Relaxed crystal structures

AcP (P63/mmc), relaxed in HSE06:
{"group": "P6_3/mmc", "cell": {"a": 4.364, "c": 7.669}, "sites": [["Ac", "2a", 0, 0, 0], ["P", "2c", "1/3", "2/3", 0.25]]}

CsTh2P3 (P-3m1), relaxed in HSE06:
{"group": "P-3m1", "cell": {"a": 4.261, "c": 11.706}, "sites": [["Cs", "1a", 0, 0, 0], ["P", "2d", "1/3", "2/3", 0.2304], ["Th", "2d", "2/3", "1/3", 0.3467], ["P", "1b", 0, 0, 0.5]]}

AcP (P63/mmc), relaxed in HSE06:
{"group": "P6_3/mmc", "cell": {"a": 4.434, "c": 51.283}, "sites": [["Ac", "2a", 0, 0, 0], ["P", "4f", "1/3", "2/3", 0.0355], ["Ac", "4f", "2/3", "1/3", 0.0709], ["P", "4e", 0, 0, 0.1064], ["Ac", "4f", "1/3", "2/3", 0.1419], ["P", "4f", "2/3", "1/3", 0.1773], ["Ac", "4e", 0, 0, 0.2129], ["P", "2c", "1/3", "2/3", 0.25]]}

CsLa3P2Se2 (R-3m), relaxed in HSE06:
{"group": "R-3m", "cell": {"a": 4.358, "c": 46.204}, "sites": [["Cs", "3a", 0, 0, 0], ["La", "3b", 0, 0, 0.5], ["La", "6c", 0, 0, 0.2415], ["P", "6c", 0, 0, 0.1295], ["Se", "6c", 0, 0, 0.3896]]}

KLa4P3Te2 (R-3m), relaxed in HSE06:
{"group": "R-3m", "cell": {"a": 4.393, "c": 56.786}, "sites": [["K", "3a", 0, 0, 0], ["Te", "6c", 0, 0, 0.2909], ["La", "6c", 0, 0, 0.4096], ["P", "6c", 0, 0, 0.1065], ["La", "6c", 0, 0, 0.1968], ["P", "3b", 0, 0, 0.5]]}

RbAc6P5Te2 (R-3m), relaxed in r2SCAN:
{"group": "R-3m", "cell": {"a": 4.539, "c": 81.096}, "sites": [["Rb", "3a", 0, 0, 0], ["Te", "6c", 0, 0, 0.3645], ["Ac", "6c", 0, 0, 0.2776], ["P", "6c", 0, 0, 0.078], ["Ac", "6c", 0, 0, 0.4335], ["P", "6c", 0, 0, 0.211], ["Ac", "6c", 0, 0, 0.1445], ["P", "3b", 0, 0, 0.5]]}

RbAc6P5Te2 (R-3m), relaxed in HSE06:
{"group": "R-3m", "cell": {"a": 4.524, "c": 80.849}, "sites": [["Rb", "3a", 0, 0, 0], ["Te", "6c", 0, 0, 0.3647], ["Ac", "6c", 0, 0, 0.2774], ["P", "6c", 0, 0, 0.0781], ["Ac", "6c", 0, 0, 0.4336], ["P", "6c", 0, 0, 0.2109], ["Ac", "6c", 0, 0, 0.1445], ["P", "3b", 0, 0, 0.5]]}

RbAc5P4Te2 (P-3m1), relaxed in r2SCAN:
{"group": "P-3m1", "cell": {"a": 4.554, "c": 23.367}, "sites": [["Rb", "1a", 0, 0, 0], ["Te", "2d", "1/3", "2/3", 0.1078], ["Ac", "2d", "2/3", "1/3", 0.1928], ["P", "2c", 0, 0, 0.2697], ["Ac", "2d", "1/3", "2/3", 0.3466], ["P", "2d", "2/3", "1/3", 0.4233], ["Ac", "1b", 0, 0, 0.5]]}

RbAcTe2 (R-3m), relaxed in HSE06:
{"group": "R-3m", "cell": {"a": 4.872, "c": 25.639}, "sites": [["Rb", "3a", 0, 0, 0], ["Ac", "3b", 0, 0, 0.5], ["Te", "6c", 0, 0, 0.2376]]}

RbAc6P5Te2 (R-3m), relaxed in HSE06:
{"group": "R-3m", "cell": {"a": 4.524, "c": 161.729}, "sites": [["Ac", "3a", 0, 0, 0], ["Te", "6c", 0, 0, 0.321], ["Rb", "6c", 0, 0, 0.3614], ["Te", "6c", 0, 0, 0.0438], ["Ac", "6c", 0, 0, 0.2773], ["P", "6c", 0, 0, 0.4005], ["Ac", "6c", 0, 0, 0.0783], ["P", "6c", 0, 0, 0.244], ["Ac", "6c", 0, 0, 0.4337], ["P", "6c", 0, 0, 0.1114], ["Ac", "6c", 0, 0, 0.2108], ["P", "6c", 0, 0, 0.4669], ["Ac", "6c", 0, 0, 0.1446], ["P", "6c", 0, 0, 0.1777], ["Ac", "3b", 0, 0, 0.5]]}

RbAc6P5Te2 (P63/mmc), relaxed in HSE06:
{"group": "P6_3/mmc", "cell": {"a": 4.523, "c": 53.927}, "sites": [["P", "2a", 0, 0, 0], ["Ac", "4f", "1/3", "2/3", 0.0332], ["P", "4f", "2/3", "1/3", 0.0664], ["Ac", "4e", 0, 0, 0.0995], ["P", "4f", "1/3", "2/3", 0.1328], ["Ac", "4f", "2/3", "1/3", 0.1661], ["Te", "4e", 0, 0, 0.2029], ["Rb", "2c", "1/3", "2/3", 0.25]]}
